Relaxed crystal structures

Ga2TeS2 (I41md), relaxed in HSE06+D3:
{"group": "I4_1md", "cell": {"a": 6.995, "c": 10.003}, "sites": [["Ga", "8b", 0, 0.223, 0], ["Te", "4a", 0, 0, 0.5848], ["S", "8b", 0, 0.2554, 0.2264]]}

NbS2Cl2 (C2/m), relaxed in HSE06+D3:
{"group": "C2/m", "cell": {"a": 6.167, "b": 10.981, "c": 6.519, "beta": 111.04}, "sites": [["Nb", "4g", 0, 0.1289, 0], ["S", "4i", 0.3481, 0, 0.1427], ["S", "4i", 0.1541, 0, 0.331], ["Cl", "8j", 0.2773, 0.2925, 0.2345]]}

ZrS2Cl2 (C2/m), relaxed in HSE06+D3:
{"group": "C2/m", "cell": {"a": 6.309, "b": 11.768, "c": 6.496, "beta": 111.8}, "sites": [["Zr", "4g", 0, 0.1436, 0], ["S", "4i", 0.3329, 0, 0.1266], ["S", "4i", 0.1481, 0, 0.3275], ["Cl", "8j", 0.275, 0.2889, 0.245]]}

TiS2Cl2 (C2/m), relaxed in HSE06+D3:
{"group": "C2/m", "cell": {"a": 6.131, "b": 11.14, "c": 6.461, "beta": 113.16}, "sites": [["Ti", "4g", 0, 0.1428, 0], ["S", "4i", 0.327, 0, 0.121], ["S", "4i", 0.1452, 0, 0.3198], ["Cl", "8j", 0.2742, 0.2876, 0.2365]]}

ZrS2Cl2 (P-1), relaxed in HSE06+D3:
{"group": "P-1", "cell": {"a": 6.329, "b": 6.666, "c": 6.809, "alpha": 89.39, "beta": 67.47, "gamma": 118.25}, "sites": [["Zr", "2i", 0.1455, 0.2876, -0.0012], ["S", "2i", 0.215, 0.9673, 0.1265], ["S", "2i", 0.8488, 0.921, 0.3218], ["Cl", "2i", 0.3392, 0.5175, 0.2425], ["Cl", "2i", 0.7637, 0.3599, 0.2427]]}

SnS2Cl2 (P21/c), relaxed in HSE06+D3:
{"group": "P2_1/c", "cell": {"a": 6.872, "b": 5.965, "c": 5.969, "beta": 107.71}, "sites": [["Sn", "2a", 0, 0, 0], ["S", "4e", 0.1107, 0.4119, 0.1228], ["Cl", "4e", 0.3433, 0.9198, 0.2045]]}

SnS2Br2 (P21/c), relaxed in HSE06+D3:
{"group": "P2_1/c", "cell": {"a": 7.299, "b": 6.028, "c": 6.033, "beta": 107.05}, "sites": [["Sn", "2a", 0, 0, 0], ["S", "4e", 0.1017, 0.411, 0.1202], ["Br", "4e", 0.3454, 0.9278, 0.2077]]}

ThS2Cl2 (C2/m), relaxed in HSE06+D3:
{"group": "C2/m", "cell": {"a": 6.776, "b": 13.062, "c": 6.555, "beta": 111.93}, "sites": [["Th", "4g", 0, 0.1452, 0], ["S", "4i", 0.3305, 0, 0.1492], ["S", "4i", 0.145, 0, 0.3403], ["Cl", "8j", 0.2648, 0.2962, 0.2527]]}

ZrS2Cl2 (P21/c), relaxed in HSE06+D3:
{"group": "P2_1/c", "cell": {"a": 6.796, "b": 6.1, "c": 5.994, "beta": 106.67}, "sites": [["Zr", "2a", 0, 0, 0], ["S", "4e", 0.1095, 0.4068, 0.1189], ["Cl", "4e", 0.3449, 0.9225, 0.1978]]}

HfS2Cl2 (P-1), relaxed in HSE06+D3:
{"group": "P-1", "cell": {"a": 6.292, "b": 6.635, "c": 6.814, "alpha": 89.84, "beta": 67.4, "gamma": 118.19}, "sites": [["Hf", "2i", 0.1446, 0.2862, -0.0009], ["S", "2i", 0.2175, 0.9687, 0.1253], ["S", "2i", 0.8479, 0.9234, 0.3217], ["Cl", "2i", 0.3408, 0.5175, 0.2403], ["Cl", "2i", 0.7676, 0.3655, 0.2403]]}

ZrS2Br2 (P-1), relaxed in HSE06+D3:
{"group": "P-1", "cell": {"a": 6.638, "b": 6.833, "c": 7.051, "alpha": 88.18, "beta": 68.02, "gamma": 119.14}, "sites": [["Zr", "2i", 0.1428, 0.2812, -0.0023], ["S", "2i", 0.205, 0.9644, 0.1223], ["S", "2i", 0.8544, 0.9138, 0.313], ["Br", "2i", 0.3324, 0.5171, 0.2499], ["Br", "2i", 0.7458, 0.3367, 0.2501]]}
